Relaxed crystal structures

Na2SnS3 (C2/m), relaxed in r2SCAN+rVV10:
{"group": "C2/m", "cell": {"a": 6.628, "b": 11.489, "c": 6.946, "beta": 108.68}, "sites": [["Sn", "4g", 0, 0.168, 0], ["Na", "2b", 0, 0.5, 0], ["Na", "2c", 0, 0, 0.5], ["Na", "4h", 0, 0.6577, 0.5], ["S", "4i", 0.2136, 0, 0.2214], ["S", "8j", 0.2564, 0.3192, 0.2231]]}

Na2ZnSiSe4 (Pc), relaxed in r2SCAN+rVV10:
{"group": "Pn", "cell": {"a": 6.306, "b": 6.28, "c": 9.895, "beta": 89.44}, "sites": [["Na", "2a", 0, 0.2573, 0.25], ["Zn", "2a", 0.0564, 0.3064, 0.7487], ["Na", "2a", 0.0052, 0.7698, -0.0044], ["Si", "2a", 0.0633, 0.8184, 0.4989], ["Se", "2a", 0.4567, 0.3205, 0.2009], ["Se", "2a", 0.4379, 0.2784, 0.7922], ["Se", "2a", 0.4833, 0.8302, 0.0252], ["Se", "2a", 0.4188, 0.7606, 0.4749]]}

K2ZnSnSe4 (I-4), relaxed in r2SCAN+rVV10:
{"group": "I-4", "cell": {"a": 7.444, "c": 8.572}, "sites": [["K", "2a", 0, 0, 0], ["Sn", "2b", 0, 0, 0.5], ["K", "2c", 0, 0.5, 0.25], ["Zn", "2d", 0, 0.5, 0.75], ["Se", "8g", 0.3312, 0.2542, 0.1438]]}

Rb2ZnGeSe4 (I-4), relaxed in r2SCAN:
{"group": "I-4", "cell": {"a": 7.51, "c": 8.614}, "sites": [["Rb", "2a", 0, 0, 0], ["Ge", "2b", 0, 0, 0.5], ["Rb", "2c", 0, 0.5, 0.25], ["Zn", "2d", 0, 0.5, 0.75], ["Se", "8g", 0.3571, 0.2655, 0.1378]]}

K2ZnGeSe4 (I-4), relaxed in r2SCAN+rVV10:
{"group": "I-4", "cell": {"a": 7.327, "c": 8.341}, "sites": [["K", "2a", 0, 0, 0], ["Ge", "2b", 0, 0, 0.5], ["K", "2c", 0, 0.5, 0.25], ["Zn", "2d", 0, 0.5, 0.75], ["Se", "8g", 0.3433, 0.2669, 0.1405]]}
